Relaxed structures from a DFT study of these cases:
- an O vacancy with added H near the interface of amorphous HfO2 on amorphous In2O3
- an O vacancy near the interface of amorphous HfO2 on amorphous In2O3

They can include metastable forms and reference structures, such as a clean host or a free molecule. Learned potentials proposed many of the starting structures, and made any amorphous part.

A periodic cell (HHf40In52O157, net moment 1 μB), relaxed in r2SCAN:
250
Lattice="11 0 0 0 11 0 0 0 26.2338" pbc="T T T"
O 10.893 9.5 0
Hf 5.397 5.529 0.184
O 9.514 7.166 0.236
Hf 7.723 8.224 0.225
O 5.865 9.508 0.201
O 1.107 0.841 0.531
O 10.978 4.612 0.46
In 9.834 0.238 0.587
O 3.8 6.583 0.567
O 7.735 0.887 0.714
In 1.741 5.787 0.761
O 2.734 3.729 0.968
O 2.821 9.697 1.104
In 5.745 0.374 1.37
In 0.8 2.907 1.369
In 4.384 8.374 1.523
O 3.8 1.306 1.573
O 8.668 9.385 1.687
O 9.946 1.981 1.815
O 6.541 7.437 1.808
In 7.969 2.833 1.973
O 5.526 4.686 1.965
In 10.666 8.414 1.952
O 1.431 7.363 2.205
In 2.159 0.166 2.443
O 6.11 2.076 2.606
In 4.203 3.108 2.696
O 8.325 4.734 2.816
O 1.103 4.846 2.904
O 0.195 10.258 3.103
O 5.601 10.135 3.161
O 1.413 1.983 3.255
In 6.603 5.855 3.31
In 7.405 9.001 3.344
In 10.166 5.334 3.542
O 4.203 7.527 3.458
O 9.831 7.446 3.684
In 10.325 1.358 3.832
In 2.356 6.489 3.878
O 8.28 1.918 4.013
O 3.542 4.484 4.249
In 6.37 0.902 4.501
O 2.681 10.56 4.475
O 4.382 1.939 4.636
O 10.441 3.402 4.604
In 1.584 3.611 4.664
O 7.042 7.409 4.656
In 4.204 9.056 4.905
O 7.835 10.312 4.92
In 0.818 9.634 5.1
O 6.504 4.791 5.195
O 2.226 8.069 5.406
In 8.374 3.474 5.458
O 1.324 5.571 5.64
O 10.649 0.451 5.681
O 9.264 5.446 5.66
In 9.012 7.49 5.67
In 4.86 3.625 5.832
In 3.198 0.855 6.104
O 6.746 2.28 6.214
O 5.084 10.637 6.207
O 1.816 2.552 6.47
O 10.375 8.874 6.5
In 6.186 6.395 6.583
In 8.937 10.496 6.644
O 4.613 7.84 6.676
In 10.774 4.947 7.058
In 2.684 6.718 7.097
O 7.6 7.849 7.232
O 9.686 3.022 7.285
O 4.591 5.117 7.387
In 0.297 1.473 7.482
O 4.202 2.28 7.492
O 1.86 10.839 7.529
In 5.953 1.164 7.767
In 5.729 9.163 7.978
O 7.386 10.637 8.116
O 1.641 5.026 8.181
O 10.145 6.567 8.295
O 10.088 0.007 8.428
In 2.804 3.406 8.534
O 7.5 5.063 8.488
In 0.263 9.102 8.596
O 1.761 7.666 8.718
O 4.676 10.802 9.026
In 8.607 3.303 9.089
In 8.234 7.04 9.141
In 5.733 4.524 9.348
O 6.017 7.495 9.278
O 1.389 2.033 9.362
O 6.546 2.403 9.416
In 2.608 0.194 9.539
O 10.314 4.304 9.772
In 0.657 6.025 9.753
O 9.457 8.759 9.794
In 8.587 10.749 9.992
O 3.935 4.174 10.158
O 1.296 9.888 10.457
O 9.174 1.859 10.627
In 5.543 0.841 10.779
O 6.674 10.035 10.895
In 0.215 2.895 10.979
O 3.545 1.074 11.254
In 5.814 8.081 11.253
O 7.84 7.097 11.362
O 3.787 7.275 11.397
O 6.748 4.369 11.517
O 1.482 4.685 11.498
O 0.455 7.152 11.505
In 2.068 8.521 11.819
In 3.48 5.29 11.919
In 9.654 8.289 11.884
H 5.968 4.001 11.997
O 8.998 10.327 12.087
In 8.114 2.667 12.353
O 6.607 1.262 12.482
O 9.568 4.253 12.61
O 0.81 1.824 12.746
In 3.044 2.182 12.93
O 4.45 3.744 13.041
In 0.184 5.564 13.034
In 7.955 5.679 12.972
O 5.841 8.736 13.247
In 10.49 0.109 13.267
O 0.207 9.155 13.333
In 7.17 10.352 13.252
O 9.549 6.972 13.547
O 3.115 9.042 13.531
O 9.269 1.756 13.951
O 7.144 3.588 14.167
O 3.975 6.075 14.185
O 1.365 4.101 14.251
O 6.666 6.108 14.542
O 3.632 1.041 14.557
Hf 0.097 2.672 14.737
Hf 4.518 8.104 14.731
O 8.719 9.386 14.74
Hf 5.323 4.398 14.839
O 0.806 6.585 14.776
In 2.23 10.435 14.767
O 6.893 0.458 15.141
O 0.5 0.584 15.124
Hf 10.459 8.161 15.149
Hf 7.907 2.309 15.598
O 9.652 3.76 15.632
Hf 2.385 5.589 15.558
O 1.218 8.919 15.782
O 3.516 3.884 15.876
O 6.122 8.464 15.893
O 3.856 9.806 16.053
Hf 4.893 0.666 16.181
O 5.87 2.685 16.251
O 9.236 6.62 16.293
Hf 7.152 6.912 16.445
O 3.336 7.229 16.35
O 9.143 0.957 16.545
Hf 8.086 10.193 16.507
O 0.854 2.466 16.624
O 5.682 5.424 16.694
O 10.092 9.577 16.961
Hf 9.38 4.828 17.312
Hf 0.067 0.727 17.423
O 1.72 5.1 17.387
Hf 2.287 8.568 17.434
O 8.025 3.308 17.462
O 6.228 10.775 17.456
O 3.643 1.227 17.607
Hf 2.549 3.152 17.658
O 7.862 8.444 17.738
O 1.552 10.445 17.928
Hf 6.229 4.055 18
O 7.627 5.687 18.24
O 0.652 7.545 18.158
O 4.378 3.511 18.526
O 10.597 4.495 18.795
Hf 9.908 8.664 18.815
O 8.446 10.457 18.802
O 1.495 1.708 18.948
O 10.085 1.568 19.031
Hf 6.551 9.719 19.11
O 3.212 9.072 19.237
Hf 2.93 0.187 19.394
Hf 1.202 5.866 19.398
O 5.846 7.872 19.4
O 2.12 3.926 19.63
O 3.143 6.317 19.575
O 9.064 7.214 19.89
O 4.977 10.794 19.882
Hf 0.235 2.954 20.128
O 6.122 4.506 20.074
Hf 7.14 6.439 20.241
O 10.483 9.912 20.25
Hf 8.927 0.63 20.424
Hf 4.085 3.685 20.508
O 7.197 1.818 20.567
Hf 4.038 7.68 20.562
O 0.523 7.434 20.694
O 3.644 1.732 20.786
O 7.181 10.247 21.04
O 0.291 4.935 21.186
O 1.927 10.753 21.199
O 9.575 2.513 21.317
O 8.437 5.149 21.274
Hf 5.633 0.791 21.544
O 5.495 6.676 21.575
Hf 7.459 3.5 21.808
Hf 0.854 9.111 21.763
O 3.199 4.744 21.945
Hf 9.889 6.552 21.852
O 1.076 2.485 21.984
O 7.819 7.609 21.978
O 5.375 2.87 22.125
O 2.787 8.032 22.094
O 9.321 0.138 22.356
O 10.017 8.546 22.652
O 4.253 10.914 22.695
Hf 2.476 1.072 22.813
Hf 8.046 9.575 22.873
Hf 1.304 4.455 23.029
O 6.49 4.777 23.195
Hf 10.23 1.798 23.27
O 0.553 6.434 23.277
Hf 6.608 6.776 23.447
O 6.772 0.313 23.465
O 8.204 2.733 23.456
Hf 4.445 4.405 23.565
O 6.186 8.808 23.636
O 0.808 0.585 23.78
O 2.989 2.831 23.787
O 1.173 9.014 23.843
O 9.067 6.31 23.882
O 10.738 3.669 24.019
O 4.665 6.394 24.128
Hf 2.654 7.306 24.077
O 2.54 5.239 24.436
Hf 5.048 10.298 24.518
Hf 10.476 7.884 24.704
O 3.148 0.435 24.832
O 8.591 9.055 24.798
O 3.55 8.924 24.905
O 9.361 1.104 24.982
Hf 7.44 1.784 25.078
O 4.969 3.856 25.449
In 9.406 4.813 25.367
O 5.496 1.135 25.544
O 6.886 6.582 25.537
O 1.283 7.35 25.633
Hf 1.812 10.097 25.573
In 3.541 2.245 25.863
O 7.882 3.562 26.112

A periodic cell (HHf40In52O157, net moment 1 μB), relaxed in r2SCAN:
250
Lattice="11 0 0 0 11 0 0 0 26.2338" pbc="T T T"
O 10.882 9.492 0.003
Hf 7.714 8.149 0.213
O 5.846 9.478 0.236
Hf 5.552 5.509 0.319
O 9.523 7.149 0.255
O 10.996 4.579 0.398
O 3.872 6.487 0.52
In 9.844 0.241 0.635
O 1.067 0.834 0.567
In 1.799 5.712 0.594
O 7.737 0.872 0.74
O 2.718 3.691 0.988
O 2.796 9.677 1.114
In 5.732 0.351 1.385
In 0.763 2.919 1.418
In 4.336 8.31 1.448
O 3.779 1.278 1.586
O 6.477 7.205 1.635
O 8.66 9.333 1.667
O 9.903 1.997 1.889
In 10.71 8.331 1.904
In 7.926 2.873 2.038
O 5.561 4.62 2.088
O 1.497 7.255 2.091
In 2.123 0.151 2.456
O 6.095 2.026 2.634
In 4.184 3.072 2.698
O 0.998 4.753 2.897
O 8.238 4.736 3.011
O 0.182 10.198 3.058
O 5.606 10.15 3.199
O 1.363 1.952 3.291
In 7.477 9.176 3.34
In 6.471 5.939 3.449
O 4.252 7.481 3.413
In 10.133 5.343 3.611
In 2.35 6.435 3.797
O 10.025 7.469 3.758
In 10.279 1.425 3.918
O 8.238 1.994 4.085
O 3.491 4.498 4.177
O 7.139 7.57 4.508
O 2.658 10.544 4.502
In 6.323 0.941 4.566
O 4.335 1.974 4.649
In 1.567 3.597 4.663
O 10.419 3.421 4.782
In 4.213 9.028 4.87
O 7.868 10.429 4.946
In 0.761 9.566 5.027
O 2.222 8.037 5.295
O 6.39 4.984 5.407
In 8.27 3.571 5.504
O 1.268 5.58 5.57
O 10.697 0.462 5.704
O 9.192 5.487 5.657
In 8.932 7.52 5.668
In 4.777 3.685 5.822
In 3.181 0.847 6.139
O 6.676 2.366 6.235
O 5.074 10.657 6.18
O 1.827 2.553 6.454
O 10.346 8.886 6.493
O 4.589 7.881 6.672
In 8.973 10.549 6.67
In 10.735 4.924 6.972
In 2.596 6.718 7.006
In 5.997 6.306 7.121
O 4.147 5.165 7.246
O 7.537 7.862 7.202
O 9.627 3.095 7.446
In 0.308 1.575 7.536
O 4.196 2.304 7.489
O 1.863 10.89 7.636
In 5.988 1.334 7.892
In 5.709 9.3 7.883
O 7.393 10.739 8.103
O 1.506 5.002 8.152
O 10.017 6.429 8.282
O 10.108 0.08 8.428
In 2.924 3.595 8.511
O 7.25 5.124 8.621
O 1.668 7.68 8.603
In 0.366 9.277 8.584
In 8.223 7.14 9.11
O 4.697 10.919 9.059
O 5.952 7.629 9.167
In 8.672 3.492 9.326
O 1.463 2.169 9.377
In 2.646 0.354 9.618
O 6.598 2.377 9.626
In 0.618 6.076 9.689
O 9.53 8.803 9.733
In 8.613 10.791 10.001
O 10.344 4.422 10.101
O 3.994 4.224 10.165
In 5.983 4.436 10.158
O 1.345 9.971 10.465
O 9.302 1.821 10.642
In 5.56 0.816 10.897
O 6.69 10.019 10.887
In 0.324 2.896 11.087
In 5.728 8.074 11.188
O 7.83 7.223 11.283
O 3.665 7.408 11.322
O 3.581 1.164 11.357
O 7.694 4.272 11.375
O 1.664 4.698 11.542
O 0.483 7.145 11.459
H 5.631 5.823 11.571
In 9.677 8.253 11.827
In 3.622 5.396 11.943
In 2.022 8.584 11.853
O 9.043 10.283 12.07
In 8.268 2.568 12.431
O 6.704 1.2 12.545
O 0.942 1.623 12.738
O 10.188 3.723 12.907
In 7.834 5.759 12.854
In 3.036 2.285 13.048
In 0.274 5.506 12.958
O 4.504 3.737 13.068
O 5.838 8.69 13.203
In 10.53 0.011 13.291
O 0.201 9.044 13.303
In 7.216 10.269 13.25
O 9.558 6.797 13.424
O 3.126 9.091 13.542
O 9.277 1.569 14.017
O 3.97 6.093 14.123
O 7.254 3.559 14.187
O 1.62 3.931 14.215
O 6.654 6.078 14.502
O 3.667 1.05 14.599
Hf 0.123 2.666 14.611
Hf 4.528 8.1 14.707
O 8.736 9.277 14.699
Hf 5.405 4.331 14.804
O 0.801 6.446 14.762
In 2.265 10.46 14.818
O 0.512 0.558 15.126
Hf 10.473 8.062 15.138
O 6.918 0.373 15.159
Hf 2.447 5.523 15.529
Hf 7.957 2.227 15.621
O 9.698 3.652 15.669
O 1.233 8.855 15.719
O 6.161 8.439 15.847
O 3.615 3.872 15.912
O 3.877 9.776 16.068
Hf 4.942 0.637 16.193
O 5.918 2.628 16.237
O 9.232 6.541 16.24
O 3.365 7.193 16.324
Hf 7.169 6.872 16.43
Hf 8.105 10.097 16.494
O 9.158 0.859 16.594
O 0.913 2.458 16.595
O 5.735 5.38 16.673
O 10.078 9.401 16.904
Hf 9.4 4.764 17.297
Hf 0.11 0.774 17.401
O 1.764 5.069 17.37
Hf 2.299 8.54 17.386
O 8.048 3.248 17.484
O 6.265 10.738 17.48
O 3.685 1.189 17.626
Hf 2.585 3.133 17.65
O 7.852 8.382 17.741
O 1.547 10.429 17.874
Hf 6.256 4.016 17.997
O 0.683 7.499 18.117
O 7.656 5.645 18.235
O 4.415 3.474 18.543
O 10.625 4.47 18.782
Hf 9.95 8.633 18.819
O 8.501 10.384 18.813
O 1.516 1.688 18.944
O 10.102 1.565 19.036
Hf 6.587 9.682 19.12
O 3.195 9.056 19.197
Hf 2.945 0.164 19.377
Hf 1.226 5.841 19.369
O 5.853 7.846 19.366
O 2.147 3.905 19.631
O 3.163 6.291 19.565
O 9.071 7.204 19.891
O 4.983 10.724 19.912
Hf 0.256 2.939 20.131
O 6.154 4.476 20.074
Hf 7.159 6.411 20.217
O 10.525 9.911 20.245
Hf 8.958 0.604 20.425
Hf 4.112 3.672 20.522
Hf 4.046 7.683 20.516
O 7.222 1.798 20.585
O 0.52 7.431 20.638
O 3.686 1.71 20.771
O 7.207 10.239 21.049
O 0.306 4.919 21.175
O 1.949 10.752 21.205
O 9.599 2.491 21.335
O 8.452 5.134 21.277
Hf 5.646 0.775 21.541
O 5.497 6.658 21.508
Hf 0.869 9.101 21.735
Hf 7.47 3.488 21.824
Hf 9.916 6.534 21.836
O 1.109 2.472 21.984
O 3.215 4.722 21.971
O 7.818 7.591 21.985
O 2.799 8.061 22.047
O 5.392 2.852 22.14
O 9.341 0.122 22.368
O 10.028 8.528 22.633
O 4.269 10.93 22.724
Hf 2.486 1.065 22.822
Hf 8.059 9.559 22.878
Hf 1.333 4.447 23.018
O 6.481 4.782 23.186
O 0.657 6.458 23.205
Hf 10.243 1.786 23.285
Hf 6.518 6.8 23.385
O 6.796 0.316 23.5
O 8.221 2.76 23.501
Hf 4.458 4.4 23.611
O 6.17 8.83 23.621
O 0.826 0.596 23.812
O 3.011 2.822 23.808
O 1.171 9.035 23.821
O 9.21 6.283 23.882
O 10.762 3.66 23.993
O 4.59 6.434 23.978
Hf 2.642 7.309 24.017
O 2.518 5.229 24.493
Hf 5.043 10.3 24.534
Hf 10.482 7.874 24.684
O 8.585 9.008 24.792
O 3.15 0.431 24.864
O 3.538 8.917 24.906
O 9.376 1.112 25.016
Hf 7.451 1.769 25.104
In 9.408 4.761 25.329
O 6.907 6.549 25.422
O 4.989 3.891 25.504
O 5.499 1.133 25.572
O 1.286 7.366 25.604
Hf 1.796 10.089 25.565
In 3.553 2.248 25.876
O 7.86 3.584 26.171

A periodic cell (HHf40In52O157, charge +3), relaxed in r2SCAN:
250
Lattice="11 0 0 0 11 0 0 0 26.2338" pbc="T T T"
O 10.927 9.519 0.036
Hf 5.358 5.536 0.118
Hf 7.747 8.249 0.235
O 9.538 7.224 0.307
O 5.863 9.536 0.255
O 10.984 4.613 0.429
O 1.11 0.887 0.548
In 9.843 0.244 0.637
O 3.802 6.597 0.642
O 7.732 0.912 0.769
In 1.737 5.786 0.767
O 2.738 3.762 0.984
O 2.835 9.745 1.133
In 5.722 0.427 1.38
In 0.782 2.929 1.361
In 4.386 8.406 1.536
O 3.797 1.369 1.593
O 8.703 9.424 1.719
O 9.938 1.998 1.878
O 5.592 4.727 1.924
O 6.574 7.557 1.879
In 7.968 2.86 1.976
In 10.683 8.415 1.963
O 1.472 7.385 2.199
In 2.143 0.222 2.44
In 4.212 3.217 2.648
O 6.104 2.129 2.66
O 8.407 4.76 2.807
O 1.077 4.843 2.896
O 0.201 10.277 3.104
In 6.72 5.908 3.216
O 5.573 10.249 3.215
O 1.371 2.022 3.275
In 7.387 9.135 3.326
O 4.239 7.685 3.543
In 10.206 5.36 3.611
O 10.046 7.482 3.828
In 10.32 1.465 3.901
In 2.399 6.571 3.859
O 8.281 2.039 4.093
O 3.529 4.68 4.184
In 6.315 1.022 4.523
O 2.612 10.672 4.528
O 4.202 2.177 4.608
In 1.666 3.646 4.63
O 7.239 7.487 4.589
O 10.511 3.463 4.818
In 4.191 9.284 4.925
O 7.818 10.425 4.896
O 6.429 4.966 5.14
In 0.786 9.646 5.057
O 2.253 8.135 5.423
In 8.303 3.544 5.55
O 1.303 5.623 5.614
O 10.64 0.481 5.704
O 9.204 5.439 5.657
In 4.812 3.798 5.797
In 9.112 7.469 5.773
O 5.045 -0.001 6.081
In 3.133 1.021 6.122
O 6.627 2.458 6.206
In 6.088 6.753 6.229
O 1.739 2.627 6.513
O 10.401 8.923 6.531
In 8.935 10.523 6.602
O 4.726 8.247 6.729
In 10.792 4.773 6.934
In 2.53 6.754 7.043
O 4.41 5.523 7.114
O 7.601 7.812 7.288
In 0.231 1.514 7.531
O 4.212 2.54 7.523
O 9.586 3.016 7.458
O 1.826 10.941 7.594
In 5.902 1.252 7.745
O 7.373 10.672 7.977
O 10.129 6.426 8.135
O 1.598 4.968 8.183
In 5.839 9.21 8.264
O 10.058 10.992 8.448
O 7.378 4.985 8.489
In 0.274 9.171 8.613
In 2.776 3.408 8.716
O 1.691 7.657 8.7
In 5.428 5.316 8.985
O 4.573 10.89 8.954
In 8.299 6.878 9.097
In 8.422 3.333 9.31
O 5.918 7.31 9.317
O 1.31 2.084 9.435
O 6.746 1.956 9.527
In 2.549 0.256 9.593
In 0.571 5.984 9.681
O 9.467 8.661 9.75
In 8.528 10.735 9.942
O 10.117 4.414 10.03
O 4.114 4.312 10.101
O 6.564 9.782 10.41
O 1.317 9.862 10.479
O 9.255 1.763 10.702
In 5.509 0.676 10.77
In 0.114 2.913 11.075
O 3.543 1.187 11.235
O 7.857 6.93 11.331
In 5.888 7.944 11.313
O 7.283 4.095 11.395
O 1.592 4.591 11.435
O 3.816 7.213 11.381
H 6.335 3.892 11.472
O 0.505 7.065 11.456
In 9.65 8.171 11.839
In 2.067 8.46 11.822
In 3.547 5.244 11.962
O 8.918 10.189 12.043
In 8.109 2.365 12.417
O 6.623 0.919 12.453
O 0.834 1.705 12.704
O 9.88 3.931 12.851
In 2.995 2.194 13
O 4.482 3.672 13.005
In 8.124 5.422 12.986
In 0.317 5.481 12.992
O 5.837 8.716 13.2
In 10.496 10.981 13.218
O 0.19 9.036 13.267
O 9.617 6.821 13.478
O 3.115 9.036 13.489
In 7.257 10.187 13.455
O 9.272 1.554 13.979
O 7.199 3.421 14.111
O 4.023 6.025 14.132
O 1.525 3.941 14.168
O 6.784 5.948 14.476
O 3.642 1.005 14.557
Hf 0.087 2.621 14.652
O 0.869 6.468 14.742
Hf 4.492 8.078 14.735
Hf 5.393 4.301 14.803
O 8.764 9.273 14.77
In 2.247 10.405 14.794
O 0.503 0.522 15.056
O 6.938 0.385 15.196
Hf 10.498 8.043 15.152
Hf 2.457 5.497 15.556
Hf 7.954 2.23 15.657
O 9.655 3.655 15.652
O 1.245 8.831 15.74
O 6.159 8.371 15.787
O 3.588 3.816 15.854
O 3.894 9.75 16.015
Hf 4.926 0.616 16.194
O 5.916 2.628 16.232
O 9.288 6.537 16.257
O 3.365 7.175 16.317
Hf 7.201 6.842 16.396
O 9.178 0.882 16.589
O 0.891 2.404 16.56
O 5.728 5.368 16.631
Hf 8.134 10.116 16.573
O 10.125 9.475 16.975
Hf 9.396 4.756 17.326
Hf 0.112 0.7 17.421
O 1.764 5.032 17.367
Hf 2.295 8.498 17.439
O 8.038 3.239 17.503
O 6.238 10.686 17.467
O 3.684 1.17 17.611
Hf 2.57 3.082 17.65
O 7.853 8.36 17.718
O 1.602 10.392 17.872
Hf 6.244 4.026 17.995
O 0.681 7.471 18.143
O 7.649 5.643 18.217
O 4.396 3.477 18.509
O 10.627 4.438 18.788
O 8.467 10.369 18.815
O 1.515 1.65 18.918
Hf 9.954 8.601 18.851
O 10.114 1.508 19.037
Hf 6.559 9.651 19.138
O 3.214 9.007 19.235
Hf 2.951 0.123 19.401
Hf 1.226 5.806 19.405
O 5.849 7.813 19.424
O 2.136 3.862 19.622
O 3.164 6.256 19.579
O 9.062 7.171 19.901
O 4.986 10.725 19.898
Hf 0.254 2.899 20.136
O 6.137 4.476 20.064
Hf 7.149 6.393 20.258
O 10.518 9.878 20.258
Hf 8.941 0.586 20.43
Hf 4.1 3.646 20.497
O 7.214 1.776 20.577
Hf 4.048 7.62 20.582
O 0.518 7.404 20.672
O 3.672 1.686 20.773
O 7.197 10.209 21.055
O 0.315 4.896 21.182
O 1.951 10.71 21.204
O 9.591 2.469 21.322
O 8.45 5.112 21.299
Hf 5.645 0.755 21.546
O 5.505 6.631 21.616
Hf 7.479 3.457 21.823
Hf 0.869 9.071 21.77
O 3.215 4.708 21.937
Hf 9.901 6.521 21.865
O 1.092 2.435 21.985
O 7.83 7.574 21.996
O 5.389 2.845 22.123
O 2.789 7.987 22.107
O 9.34 0.101 22.363
O 10.03 8.511 22.663
O 4.27 10.885 22.713
Hf 2.494 1.04 22.817
Hf 8.059 9.544 22.887
Hf 1.326 4.425 23.027
O 6.519 4.739 23.229
Hf 10.25 1.749 23.283
O 0.553 6.401 23.282
O 6.788 0.286 23.482
O 8.234 2.707 23.476
Hf 4.465 4.372 23.548
Hf 6.645 6.742 23.477
O 6.218 8.773 23.696
O 0.836 0.546 23.807
O 2.99 2.813 23.785
O 9.064 6.298 23.925
O 1.184 8.985 23.86
O 10.762 3.625 24.012
Hf 2.664 7.29 24.094
O 4.702 6.351 24.201
O 2.559 5.226 24.43
Hf 5.065 10.285 24.537
Hf 10.487 7.873 24.727
O 3.169 0.428 24.848
O 8.63 9.064 24.821
O 3.558 8.908 24.936
O 9.376 1.075 25.014
Hf 7.456 1.755 25.088
In 9.418 4.737 25.319
O 4.958 3.824 25.446
O 5.508 1.127 25.556
O 6.901 6.593 25.599
O 1.289 7.331 25.645
Hf 1.821 10.099 25.568
In 3.525 2.247 25.859
O 7.898 3.538 26.12

A periodic cell (HHf40In52O157, charge +3), relaxed in r2SCAN:
250
Lattice="11 0 0 0 11 0 0 0 26.2338" pbc="T T T"
O 10.912 9.515 0.029
Hf 5.378 5.505 0.119
Hf 7.745 8.232 0.239
O 9.53 7.219 0.306
O 5.841 9.53 0.268
O 10.958 4.597 0.441
O 1.094 0.879 0.543
In 9.828 0.234 0.633
O 3.795 6.55 0.588
In 1.734 5.752 0.707
O 7.721 0.894 0.763
O 2.724 3.737 0.985
O 2.804 9.737 1.126
In 5.713 0.407 1.392
In 0.768 2.911 1.361
In 4.341 8.369 1.449
O 3.788 1.349 1.607
O 8.688 9.411 1.734
O 9.923 1.979 1.888
O 5.567 4.697 1.928
O 6.562 7.531 1.859
In 10.685 8.398 1.944
In 7.954 2.835 1.978
O 1.461 7.345 2.144
In 2.124 0.21 2.437
O 6.101 2.098 2.665
In 4.212 3.173 2.682
O 8.385 4.734 2.809
O 1.072 4.829 2.91
O 0.193 10.265 3.103
In 6.695 5.886 3.205
O 1.36 2.006 3.268
In 7.371 9.121 3.336
O 5.559 10.247 3.271
O 4.197 7.634 3.445
In 10.186 5.343 3.594
In 2.368 6.525 3.813
O 10.068 7.468 3.813
In 10.306 1.442 3.91
O 8.26 2.002 4.111
O 3.52 4.606 4.212
O 2.612 10.672 4.543
In 6.312 1.005 4.57
In 1.63 3.618 4.638
O 7.244 7.448 4.556
O 4.285 2.095 4.673
O 10.472 3.448 4.8
In 4.148 9.234 4.811
O 7.78 10.382 4.957
O 6.413 4.923 5.134
In 0.768 9.646 5.056
O 2.212 8.107 5.352
In 8.306 3.534 5.544
O 9.193 5.446 5.65
O 1.294 5.599 5.613
O 10.617 0.477 5.723
In 9.137 7.482 5.741
In 4.791 3.778 5.853
In 3.145 0.981 6.177
O 6.634 2.454 6.246
In 6.146 6.7 6.23
O 5.049 10.898 6.243
O 1.725 2.557 6.451
O 10.408 8.932 6.547
O 4.68 8.15 6.56
In 8.918 10.513 6.657
In 10.785 4.802 6.942
In 2.533 6.745 6.998
O 4.42 5.531 7.155
O 7.611 7.903 7.204
In 0.235 1.547 7.542
O 9.576 3.08 7.487
O 4.155 2.532 7.574
O 1.831 10.916 7.656
In 5.915 1.356 7.845
In 5.694 9.381 7.926
O 10.112 6.441 8.134
O 7.359 10.72 8.068
O 1.616 4.946 8.189
O 10.065 0.036 8.459
O 7.314 5.191 8.566
In 0.348 9.243 8.61
O 1.7 7.659 8.655
In 2.846 3.472 8.887
In 5.366 5.645 9.066
In 8.295 7.056 9.056
O 4.643 10.936 9.066
O 5.879 7.665 9.23
In 8.419 3.505 9.338
O 1.333 2.11 9.43
In 2.606 0.303 9.64
O 6.723 2.175 9.56
In 0.577 6.012 9.661
O 9.506 8.726 9.743
In 8.559 10.838 9.986
O 10.136 4.478 10.117
O 4.222 4.426 10.159
O 1.392 9.872 10.486
O 9.239 1.866 10.683
O 6.669 10.106 10.819
In 5.556 0.931 10.874
In 0.154 2.893 11.085
O 3.559 1.409 11.199
O 7.748 7.13 11.301
O 3.858 7.255 11.312
In 5.822 8.218 11.258
O 1.645 4.608 11.41
O 0.51 7.08 11.448
H 6.391 4.006 11.472
O 7.329 4.268 11.452
In 9.662 8.226 11.827
In 2.087 8.454 11.836
In 3.565 5.299 12.015
O 9.031 10.273 12.034
In 8.241 2.572 12.472
O 6.657 1.24 12.573
O 0.883 1.629 12.715
O 10.094 3.764 12.888
In 0.277 5.477 12.949
O 4.537 3.706 13.036
In 7.842 5.722 12.993
In 2.99 2.275 13.054
O 5.862 8.808 13.231
O 0.208 8.998 13.277
In 7.258 10.35 13.305
In 10.508 10.959 13.316
O 9.554 6.789 13.405
O 3.154 8.996 13.501
O 9.275 1.562 14.02
O 1.602 3.921 14.134
O 3.902 6.055 14.083
O 7.306 3.668 14.208
O 3.664 1 14.538
O 6.487 6.17 14.475
Hf 0.12 2.629 14.615
Hf 4.592 8.057 14.722
O 8.796 9.349 14.675
Hf 5.376 4.319 14.837
O 0.772 6.412 14.756
In 2.284 10.39 14.78
O 0.536 0.522 15.102
Hf 10.479 8.065 15.144
O 6.94 0.393 15.178
Hf 2.423 5.521 15.542
Hf 7.975 2.233 15.648
O 9.715 3.638 15.676
O 1.251 8.816 15.716
O 6.228 8.468 15.841
O 3.589 3.852 15.87
O 3.917 9.741 16.011
Hf 4.943 0.609 16.181
O 5.926 2.634 16.201
O 9.187 6.521 16.199
O 3.393 7.169 16.309
Hf 7.168 6.872 16.482
Hf 8.111 10.089 16.515
O 9.175 0.853 16.592
O 0.929 2.43 16.557
O 5.746 5.356 16.676
O 10.073 9.355 16.907
Hf 9.402 4.756 17.307
Hf 0.132 0.75 17.404
O 1.77 5.049 17.374
Hf 2.305 8.501 17.411
O 8.059 3.234 17.497
O 6.262 10.725 17.477
O 3.682 1.163 17.595
Hf 2.584 3.102 17.649
O 7.841 8.361 17.766
O 1.561 10.387 17.867
Hf 6.269 4.006 18.02
O 0.69 7.473 18.129
O 7.662 5.633 18.254
O 4.418 3.454 18.515
O 10.63 4.453 18.779
Hf 9.954 8.612 18.845
O 8.5 10.367 18.802
O 1.521 1.661 18.916
O 10.116 1.533 19.03
Hf 6.58 9.663 19.129
O 3.207 9.015 19.212
Hf 2.95 0.128 19.383
Hf 1.234 5.817 19.393
O 5.851 7.823 19.415
O 2.145 3.871 19.621
O 3.174 6.26 19.585
O 9.071 7.187 19.907
O 4.982 10.716 19.898
Hf 0.254 2.914 20.13
O 6.138 4.478 20.08
Hf 7.152 6.403 20.264
O 10.523 9.89 20.261
Hf 8.955 0.588 20.419
Hf 4.101 3.649 20.497
O 7.216 1.78 20.57
Hf 4.05 7.64 20.568
O 0.524 7.413 20.662
O 3.677 1.686 20.767
O 7.205 10.216 21.047
O 0.315 4.901 21.176
O 1.957 10.715 21.197
O 9.593 2.475 21.323
O 8.453 5.118 21.298
Hf 5.643 0.758 21.534
O 5.503 6.645 21.607
Hf 7.482 3.46 21.819
Hf 0.87 9.078 21.761
O 3.214 4.709 21.943
Hf 9.909 6.523 21.855
O 1.093 2.439 21.981
O 7.829 7.579 21.999
O 5.389 2.844 22.125
O 2.796 7.999 22.101
O 9.336 0.107 22.362
O 10.029 8.514 22.659
O 4.271 10.892 22.713
Hf 2.492 1.043 22.809
Hf 8.06 9.548 22.885
Hf 1.326 4.426 23.021
O 6.516 4.744 23.223
Hf 10.247 1.752 23.28
O 0.567 6.408 23.265
O 6.786 0.29 23.485
O 8.231 2.715 23.481
Hf 4.465 4.367 23.546
Hf 6.629 6.749 23.468
O 6.209 8.78 23.692
O 0.834 0.548 23.804
O 2.99 2.81 23.784
O 9.082 6.295 23.924
O 1.182 8.989 23.852
O 10.764 3.627 24.011
Hf 2.661 7.288 24.081
O 4.692 6.347 24.181
O 2.546 5.222 24.443
Hf 5.057 10.289 24.532
Hf 10.481 7.867 24.715
O 3.164 0.426 24.847
O 8.618 9.057 24.819
O 3.553 8.902 24.947
O 9.371 1.08 25.014
Hf 7.447 1.748 25.083
In 9.404 4.722 25.31
O 4.961 3.808 25.44
O 5.499 1.119 25.566
O 6.899 6.585 25.584
O 1.277 7.327 25.627
Hf 1.803 10.104 25.553
In 3.521 2.239 25.863
O 7.877 3.535 26.125
